Relaxed structures from a DFT study of Zn on Ge's site at the 90° Shockley partial in Ge (Fd-3m)

They can include metastable forms and reference structures, such as a clean host or a free molecule. Learned potentials proposed many of the starting structures, and made any amorphous part.

The defect in the dipole's cell (Ge575Zn, charge -1, net moment 1 μB), relaxed in r2SCAN:
576
Lattice="19.6782 -19.7375 0.0104 21.9969 19.7375 -0.0297 0 0 16.0607" pbc="T T T"
Ge 20.502 -16.857 0.014
Ge 22.784 -16.021 0.013
Ge 15.732 -13.575 0.011
Ge 22.694 -13.563 0.008
Ge 18.05 -12.742 0.012
Ge 24.972 -12.697 0.006
Ge 11.009 -10.306 0.016
Ge 18.021 -10.273 0.009
Ge 24.944 -10.256 0.002
Ge 20.344 -9.451 0.007
Ge 20.377 -6.987 0.008
Ge 27.262 -7.003 -0.007
Ge 15.732 -6.161 0.002
Ge 22.701 -6.163 0.004
Ge 29.563 -6.204 0.015
Ge 8.612 -6.146 0.008
Ge 29.623 -3.769 0.021
Ge 36.292 -3.761 -0.006
Ge 15.836 -3.69 0.003
Ge 22.811 -3.7 0.005
Ge 3.826 -2.877 0.02
Ge 18.209 -2.879 0.002
Ge 25.144 -2.878 -0.004
Ge 18.526 -0.425 0.01
Ge 1.129 0.413 0.031
Ge 20.862 0.417 -0.008
Ge 35.509 2.798 0
Ge 7.674 2.918 -0.006
Ge 21.157 2.87 0.002
Ge 14.36 3.021 0.016
Ge 30.648 3.555 0.021
Ge 23.506 3.699 0.002
Ge 37.812 3.693 -0.009
Ge 16.663 3.768 0.003
Ge 30.656 6.065 0.013
Ge 16.721 6.205 0.006
Ge 23.612 6.162 0
Ge 33 6.923 -0.009
Ge 19.027 7.01 -0.001
Ge 25.956 6.97 0.002
Ge 25.982 9.441 -0.002
Ge 12.159 9.466 -0.014
Ge 19.044 9.459 0.001
Ge 14.457 10.268 0.022
Ge 21.348 10.285 -0.007
Ge 28.316 10.257 0.008
Ge 21.309 12.743 -0.009
Ge 28.289 12.737 -0.005
Ge 16.708 13.537 -0.012
Ge 23.616 13.565 -0.011
Ge 23.518 16.026 -0.012
Ge 18.88 16.84 -0.014
Ge 31.866 -2.879 0.095
Ge 3.495 -0.413 0.082
Ge 7.952 0.448 0.071
Ge 14.423 12.704 0.055
Ge 13.926 0.643 0.275
Zn 32.482 -0.593 0.666
Ge 11.606 0.65 1.304
Ge 34.721 -0.541 1.817
Ge 11.044 3.003 1.841
Ge 12.198 -6.086 1.943
Ge 12.235 -3.579 1.875
Ge 24.352 0.4 1.941
Ge 8.719 7.072 1.938
Ge 17.04 -16.858 2.019
Ge 19.335 -16.019 2.022
Ge 19.234 -13.56 2.017
Ge 26.127 -13.525 1.998
Ge 14.502 -12.803 2.017
Ge 21.536 -12.734 2.014
Ge 14.502 -10.304 2.01
Ge 21.503 -10.276 2.011
Ge 28.38 -10.242 1.981
Ge 16.84 -9.466 2.018
Ge 30.694 -9.482 2.002
Ge 9.839 -9.442 2.024
Ge 23.806 -9.44 2.011
Ge 30.689 -7.06 2.006
Ge 16.877 -6.985 2.021
Ge 23.835 -6.988 2.011
Ge 9.844 -6.931 2.011
Ge 19.221 -6.17 2.017
Ge 26.144 -6.169 2.002
Ge 5.031 -3.688 2.034
Ge 19.33 -3.702 2.021
Ge 26.241 -3.715 2.007
Ge 21.68 -2.875 2.01
Ge 28.55 -2.911 2.028
Ge 35.205 -2.938 2.022
Ge 7.354 -2.828 2.043
Ge 14.679 -2.817 1.987
Ge 21.976 -0.42 1.992
Ge 28.864 -0.45 1.984
Ge 17.494 0.424 2.039
Ge 39.361 0.414 1.985
Ge 4.265 2.887 2.014
Ge 17.721 2.882 2.015
Ge 24.668 2.855 1.995
Ge 34.165 3.508 2.002
Ge 27.066 3.635 1.988
Ge 20.044 3.706 2.011
Ge 6.51 3.769 1.979
Ge 13.273 3.9 1.996
Ge 34.16 6.034 1.995
Ge 27.134 6.119 1.997
Ge 20.146 6.164 2.007
Ge 13.3 6.307 2.009
Ge 29.498 6.912 2.034
Ge 15.609 7.04 2.013
Ge 22.467 6.994 2.005
Ge 29.508 9.419 2.012
Ge 15.609 9.469 2.023
Ge 22.498 9.457 2.003
Ge 17.901 10.29 2.006
Ge 24.82 10.279 2.001
Ge 17.855 12.735 2.003
Ge 24.792 12.747 2
Ge 20.146 13.561 1.999
Ge 27.114 13.579 2.001
Ge 20.041 16.012 1.991
Ge 22.324 16.849 1.992
Ge 22.012 19.311 1.999
Ge 32.966 -6.224 2.088
Ge 32.923 -3.784 2.099
Ge 15.18 -0.385 2.084
Ge 4.671 0.434 2.087
Ge 31.717 2.706 2.104
Ge 7.085 -0.356 2.196
Ge 31.186 0.263 2.474
Ge 11.743 -0.357 3.607
Ge 35.817 0.356 3.84
Ge 11.13 -2.766 3.909
Ge 27.67 0.365 3.941
Ge 9.888 3.855 3.862
Ge 9.874 6.28 3.921
Ge 20.511 -16.851 4.029
Ge 22.791 -16.011 4.031
Ge 15.731 -13.583 4.02
Ge 22.692 -13.559 4.022
Ge 18.05 -12.75 4.022
Ge 24.979 -12.727 4.016
Ge 11.007 -10.309 4.027
Ge 18.023 -10.283 4.021
Ge 24.941 -10.282 4.014
Ge 20.344 -9.46 4.019
Ge 27.234 -9.461 3.997
Ge 13.335 -9.433 4.008
Ge 20.378 -6.998 4.019
Ge 27.238 -7.032 4.008
Ge 13.352 -6.927 3.985
Ge 29.547 -6.294 4.01
Ge 22.696 -6.167 4.017
Ge 8.682 -6.059 4.029
Ge 15.714 -6.132 4.026
Ge 29.569 -3.885 4.021
Ge 36.316 -3.767 4.027
Ge 22.802 -3.71 4.015
Ge 15.79 -3.649 4.034
Ge 8.669 -3.536 4.023
Ge 3.797 -2.887 4.03
Ge 18.185 -2.864 4.029
Ge 25.122 -2.888 4.009
Ge 3.475 -0.422 4.035
Ge 25.353 -0.432 3.993
Ge 38.204 -0.432 3.961
Ge 1.147 0.423 4.01
Ge 20.876 0.415 4.033
Ge 28.172 2.799 4.036
Ge 35.498 2.82 3.985
Ge 14.296 2.91 3.981
Ge 21.169 2.871 4.014
Ge 7.623 3.016 4.014
Ge 16.608 3.713 4.017
Ge 23.519 3.696 4.001
Ge 37.812 3.687 3.991
Ge 16.699 6.168 4.018
Ge 23.623 6.165 4.006
Ge 32.998 6.917 4.008
Ge 19.009 6.987 4.012
Ge 25.97 6.976 3.999
Ge 12.162 7.075 4.014
Ge 19.033 9.44 4.009
Ge 12.153 9.495 4.019
Ge 26.001 9.457 4.002
Ge 14.463 10.261 4.034
Ge 21.338 10.272 4.011
Ge 28.341 10.292 4.01
Ge 21.301 12.73 4.006
Ge 28.336 12.79 4.003
Ge 16.715 13.531 4.025
Ge 23.604 13.554 4.004
Ge 23.498 16.012 3.998
Ge 18.889 16.847 4
Ge 18.503 -0.41 4.086
Ge 14.037 0.446 4.063
Ge 30.616 3.556 4.126
Ge 30.646 6.069 4.078
Ge 14.439 12.687 4.056
Ge 31.796 -2.976 4.165
Ge 8.053 0.628 4.298
Ge 31.203 -0.635 4.778
Ge 10.363 0.641 5.341
Ge 28.891 -0.643 5.784
Ge 34.908 -0.446 5.948
Ge 10.925 2.982 5.87
Ge 17.021 -16.865 6.034
Ge 19.322 -16.029 6.037
Ge 19.225 -13.568 6.034
Ge 26.125 -13.51 6.038
Ge 14.552 -12.745 6.027
Ge 21.529 -12.743 6.032
Ge 14.527 -10.266 6.014
Ge 21.493 -10.286 6.03
Ge 28.387 -10.255 6
Ge 23.796 -9.458 6.022
Ge 30.686 -9.455 6.035
Ge 9.837 -9.447 6.035
Ge 16.86 -9.448 6.025
Ge 16.891 -6.979 6.023
Ge 23.816 -7.011 6.025
Ge 30.68 -7.032 6.041
Ge 9.843 -6.941 6.033
Ge 19.232 -6.168 6.025
Ge 26.12 -6.206 6.017
Ge 12.191 -6.093 6.009
Ge 26.177 -3.771 6.023
Ge 5.013 -3.71 6.027
Ge 19.342 -3.706 6.025
Ge 12.221 -3.589 5.984
Ge 28.477 -3.025 6.009
Ge 21.688 -2.875 6.024
Ge 35.172 -2.919 6.024
Ge 7.316 -2.824 6.019
Ge 21.982 -0.422 6.037
Ge 24.314 0.421 6.016
Ge 39.375 0.411 5.956
Ge 4.271 2.899 6.027
Ge 17.707 2.874 6.027
Ge 24.636 2.874 6.022
Ge 13.235 3.744 5.997
Ge 20.039 3.698 6.018
Ge 27.011 3.681 6.015
Ge 34.317 3.661 6.023
Ge 6.521 3.792 6.042
Ge 34.229 6.137 6.013
Ge 13.269 6.191 6.005
Ge 20.143 6.161 6.019
Ge 27.111 6.152 6.02
Ge 8.734 7.049 5.956
Ge 15.574 6.996 6.025
Ge 22.468 6.983 6.015
Ge 29.465 6.961 6.047
Ge 15.591 9.438 6.037
Ge 22.497 9.447 6.015
Ge 29.496 9.45 6.027
Ge 17.895 10.251 6.02
Ge 24.82 10.265 6.012
Ge 17.865 12.693 6.014
Ge 24.786 12.733 6.008
Ge 20.146 13.557 6.014
Ge 27.105 13.562 6.008
Ge 20.052 16.014 6.006
Ge 22.336 16.85 6.009
Ge 22.053 19.32 5.993
Ge 32.979 -6.256 6.078
Ge 32.948 -3.832 6.123
Ge 14.633 -2.816 6.067
Ge 6.806 -0.385 6.126
Ge 4.503 0.431 6.066
Ge 17.323 0.429 6.096
Ge 31.991 2.795 6.128
Ge 14.896 -0.347 6.203
Ge 32.627 0.386 6.448
Ge 10.23 -0.39 7.619
Ge 10.852 -2.803 7.916
Ge 27.919 0.345 7.865
Ge 36.039 0.373 7.933
Ge 9.891 3.842 7.911
Ge 20.508 -16.855 8.046
Ge 22.788 -16.017 8.044
Ge 15.734 -13.568 8.042
Ge 22.698 -13.559 8.039
Ge 18.053 -12.739 8.043
Ge 24.976 -12.692 8.037
Ge 11.007 -10.3 8.046
Ge 18.022 -10.271 8.039
Ge 24.95 -10.249 8.033
Ge 13.344 -9.457 8.024
Ge 20.344 -9.451 8.037
Ge 27.251 -9.43 8.008
Ge 13.377 -6.967 8.001
Ge 20.375 -6.987 8.038
Ge 27.272 -6.989 8.025
Ge 15.731 -6.16 8.032
Ge 22.699 -6.163 8.034
Ge 29.579 -6.187 8.046
Ge 8.611 -6.145 8.038
Ge 36.319 -3.791 8.01
Ge 8.528 -3.668 8.028
Ge 15.834 -3.69 8.034
Ge 22.803 -3.701 8.037
Ge 18.206 -2.879 8.033
Ge 25.133 -2.877 8.027
Ge 18.522 -0.426 8.042
Ge 25.503 -0.429 7.967
Ge 38.347 -0.433 7.99
Ge 20.855 0.418 8.023
Ge 28.205 2.812 7.986
Ge 35.523 2.814 8.035
Ge 7.675 2.917 8.024
Ge 21.153 2.871 8.032
Ge 14.36 3.02 8.046
Ge 23.5 3.701 8.03
Ge 37.826 3.702 8.026
Ge 16.663 3.766 8.032
Ge 30.647 6.087 8.039
Ge 16.722 6.204 8.033
Ge 23.609 6.163 8.029
Ge 9.867 6.264 7.965
Ge 32.998 6.931 8.019
Ge 12.165 7.04 8.007
Ge 19.028 7.007 8.029
Ge 25.951 6.972 8.03
Ge 25.981 9.443 8.026
Ge 12.159 9.462 8.014
Ge 19.046 9.455 8.031
Ge 14.459 10.26 8.048
Ge 21.35 10.282 8.023
Ge 28.313 10.264 8.035
Ge 21.312 12.739 8.021
Ge 28.287 12.741 8.023
Ge 16.719 13.511 8.013
Ge 23.618 13.563 8.019
Ge 23.52 16.023 8.018
Ge 18.893 16.835 8.014
Ge 29.613 -3.74 8.053
Ge 3.827 -2.879 8.051
Ge 3.505 -0.414 8.114
Ge 1.145 0.416 8.066
Ge 7.952 0.448 8.101
Ge 30.622 3.583 8.058
Ge 14.431 12.693 8.078
Ge 31.927 -2.978 8.173
Ge 13.927 0.641 8.305
Ge 32.498 -0.637 8.719
Ge 11.606 0.649 9.334
Ge 34.803 -0.63 9.773
Ge 12.234 -3.578 9.905
Ge 11.045 3.001 9.871
Ge 19.236 -13.558 10.048
Ge 26.126 -13.526 10.029
Ge 14.503 -12.799 10.048
Ge 21.538 -12.732 10.044
Ge 14.501 -10.301 10.04
Ge 21.504 -10.274 10.041
Ge 28.379 -10.247 10.012
Ge 16.84 -9.465 10.049
Ge 30.692 -9.491 10.031
Ge 23.807 -9.438 10.042
Ge 30.684 -7.072 10.038
Ge 23.836 -6.986 10.041
Ge 9.844 -6.928 10.042
Ge 19.22 -6.17 10.048
Ge 26.145 -6.167 10.033
Ge 12.198 -6.084 9.973
Ge 26.237 -3.713 10.035
Ge 35.222 -3.023 10.042
Ge 21.675 -2.875 10.042
Ge 14.679 -2.816 10.019
Ge 21.964 -0.419 10.026
Ge 28.8 -0.448 9.988
Ge 24.334 0.407 9.977
Ge 39.377 0.417 10.017
Ge 4.267 2.886 10.045
Ge 17.72 2.883 10.046
Ge 24.657 2.861 10.026
Ge 34.17 3.522 10.031
Ge 27.052 3.644 10.021
Ge 20.043 3.706 10.043
Ge 6.511 3.768 10.01
Ge 13.274 3.898 10.027
Ge 34.158 6.046 10.023
Ge 27.128 6.127 10.027
Ge 20.146 6.164 10.039
Ge 13.3 6.304 10.039
Ge 15.61 7.036 10.042
Ge 22.467 6.994 10.037
Ge 8.718 7.068 9.967
Ge 29.504 9.431 10.039
Ge 22.497 9.457 10.035
Ge 17.903 10.284 10.038
Ge 24.82 10.278 10.033
Ge 17.862 12.728 10.037
Ge 24.793 12.746 10.031
Ge 20.15 13.557 10.03
Ge 27.114 13.579 10.033
Ge 20.046 16.008 10.024
Ge 22.327 16.846 10.023
Ge 22.024 19.31 10.03
Ge 17.046 -16.856 10.052
Ge 19.34 -16.016 10.054
Ge 9.838 -9.438 10.055
Ge 16.875 -6.984 10.052
Ge 32.972 -6.277 10.124
Ge 5.032 -3.689 10.065
Ge 19.327 -3.702 10.052
Ge 28.55 -2.911 10.07
Ge 7.355 -2.829 10.074
Ge 15.18 -0.384 10.117
Ge 4.676 0.434 10.12
Ge 17.494 0.425 10.072
Ge 31.703 2.761 10.133
Ge 29.488 6.929 10.06
Ge 15.611 9.463 10.051
Ge 32.952 -3.854 10.184
Ge 7.088 -0.357 10.228
Ge 31.094 0.349 10.432
Ge 11.743 -0.357 11.638
Ge 11.13 -2.766 11.941
Ge 35.776 0.344 11.876
Ge 9.889 3.853 11.892
Ge 24.979 -12.728 12.046
Ge 24.941 -10.283 12.045
Ge 20.343 -9.461 12.049
Ge 27.233 -9.463 12.027
Ge 13.334 -9.432 12.039
Ge 20.378 -6.998 12.048
Ge 27.237 -7.034 12.039
Ge 13.352 -6.926 12.016
Ge 29.546 -6.299 12.042
Ge 22.697 -6.165 12.047
Ge 22.803 -3.707 12.043
Ge 25.125 -2.883 12.039
Ge 25.358 -0.425 12.019
Ge 38.185 -0.436 11.965
Ge 1.15 0.423 12.042
Ge 27.677 0.374 11.98
Ge 35.485 2.815 12.014
Ge 14.296 2.91 12.012
Ge 21.168 2.872 12.047
Ge 7.623 3.015 12.044
Ge 16.608 3.714 12.049
Ge 23.518 3.697 12.037
Ge 37.805 3.68 12.018
Ge 23.623 6.166 12.039
Ge 9.874 6.277 11.951
Ge 32.998 6.919 12.042
Ge 19.009 6.988 12.045
Ge 25.969 6.977 12.034
Ge 12.162 7.073 12.043
Ge 19.033 9.441 12.044
Ge 12.153 9.492 12.049
Ge 26.001 9.458 12.035
Ge 21.338 10.272 12.043
Ge 28.341 10.292 12.043
Ge 21.3 12.73 12.04
Ge 28.336 12.789 12.036
Ge 23.605 13.553 12.036
Ge 23.499 16.011 12.031
Ge 18.893 16.847 12.031
Ge 20.513 -16.852 12.061
Ge 22.792 -16.011 12.061
Ge 15.727 -13.588 12.051
Ge 22.692 -13.56 12.053
Ge 18.047 -12.753 12.052
Ge 11.007 -10.308 12.057
Ge 18.022 -10.285 12.051
Ge 8.682 -6.059 12.061
Ge 15.714 -6.132 12.057
Ge 29.575 -3.891 12.056
Ge 36.321 -3.768 12.086
Ge 15.79 -3.649 12.066
Ge 8.67 -3.536 12.054
Ge 3.798 -2.888 12.062
Ge 18.184 -2.863 12.062
Ge 3.477 -0.424 12.066
Ge 18.503 -0.409 12.12
Ge 14.036 0.447 12.095
Ge 20.876 0.416 12.071
Ge 28.168 2.813 12.063
Ge 30.638 6.089 12.098
Ge 16.699 6.169 12.051
Ge 14.468 10.245 12.066
Ge 14.447 12.666 12.098
Ge 16.716 13.528 12.054
Ge 31.808 -3 12.205
Ge 30.605 3.593 12.162
Ge 8.053 0.626 12.33
Ge 31.273 -0.632 12.725
Ge 10.362 0.641 13.373
Ge 28.948 -0.649 13.782
Ge 10.925 2.983 13.901
Ge 14.527 -10.268 14.044
Ge 28.385 -10.257 14.03
Ge 26.121 -6.203 14.047
Ge 12.192 -6.094 14.04
Ge 26.187 -3.765 14.048
Ge 12.221 -3.589 14.015
Ge 28.49 -3.027 14.044
Ge 7.316 -2.825 14.05
Ge 34.861 -0.439 13.982
Ge 39.347 0.406 13.978
Ge 13.235 3.746 14.029
Ge 34.228 6.128 14.045
Ge 13.269 6.192 14.037
Ge 8.733 7.047 13.985
Ge 22.469 6.984 14.048
Ge 22.497 9.447 14.047
Ge 24.82 10.265 14.045
Ge 24.786 12.733 14.041
Ge 20.142 13.56 14.045
Ge 27.106 13.56 14.041
Ge 20.048 16.018 14.044
Ge 22.333 16.851 14.04
Ge 22.036 19.319 14.013
Ge 17.013 -16.868 14.062
Ge 19.317 -16.033 14.065
Ge 19.222 -13.571 14.064
Ge 26.124 -13.511 14.068
Ge 14.549 -12.748 14.058
Ge 21.527 -12.745 14.062
Ge 21.492 -10.287 14.06
Ge 9.838 -9.45 14.068
Ge 23.795 -9.458 14.052
Ge 30.685 -9.459 14.064
Ge 16.86 -9.449 14.056
Ge 16.892 -6.979 14.053
Ge 23.817 -7.01 14.054
Ge 30.679 -7.037 14.074
Ge 9.844 -6.943 14.064
Ge 32.979 -6.264 14.106
Ge 19.234 -6.167 14.055
Ge 5.013 -3.711 14.059
Ge 19.345 -3.705 14.055
Ge 21.693 -2.873 14.054
Ge 35.142 -2.909 14.059
Ge 14.633 -2.816 14.099
Ge 21.996 -0.421 14.069
Ge 4.502 0.43 14.098
Ge 17.322 0.43 14.128
Ge 24.335 0.418 14.055
Ge 31.977 2.769 14.115
Ge 4.27 2.898 14.058
Ge 17.708 2.875 14.06
Ge 24.643 2.872 14.055
Ge 34.297 3.649 14.054
Ge 20.04 3.699 14.052
Ge 27.018 3.678 14.056
Ge 6.521 3.791 14.072
Ge 27.114 6.149 14.053
Ge 20.143 6.162 14.051
Ge 15.575 6.996 14.059
Ge 29.47 6.954 14.085
Ge 15.592 9.437 14.075
Ge 29.498 9.445 14.06
Ge 17.893 10.258 14.053
Ge 17.859 12.702 14.054
Ge 32.923 -3.847 14.187
Ge 6.805 -0.385 14.159
Ge 14.896 -0.346 14.234
Ge 32.581 0.368 14.493
Ge 10.23 -0.39 15.651
Ge 10.852 -2.804 15.947
Ge 27.986 0.329 15.899
Ge 9.891 3.843 15.941
Ge 27.244 -9.439 16.038
Ge 13.378 -6.969 16.031
Ge 25.549 -0.434 15.997
Ge 38.319 -0.433 16.016
Ge 36.002 0.352 15.991
Ge 28.228 2.801 16.017
Ge 9.866 6.266 15.996
Ge 12.164 7.043 16.039
Ge 13.345 -9.459 16.054
Ge 8.528 -3.669 16.058
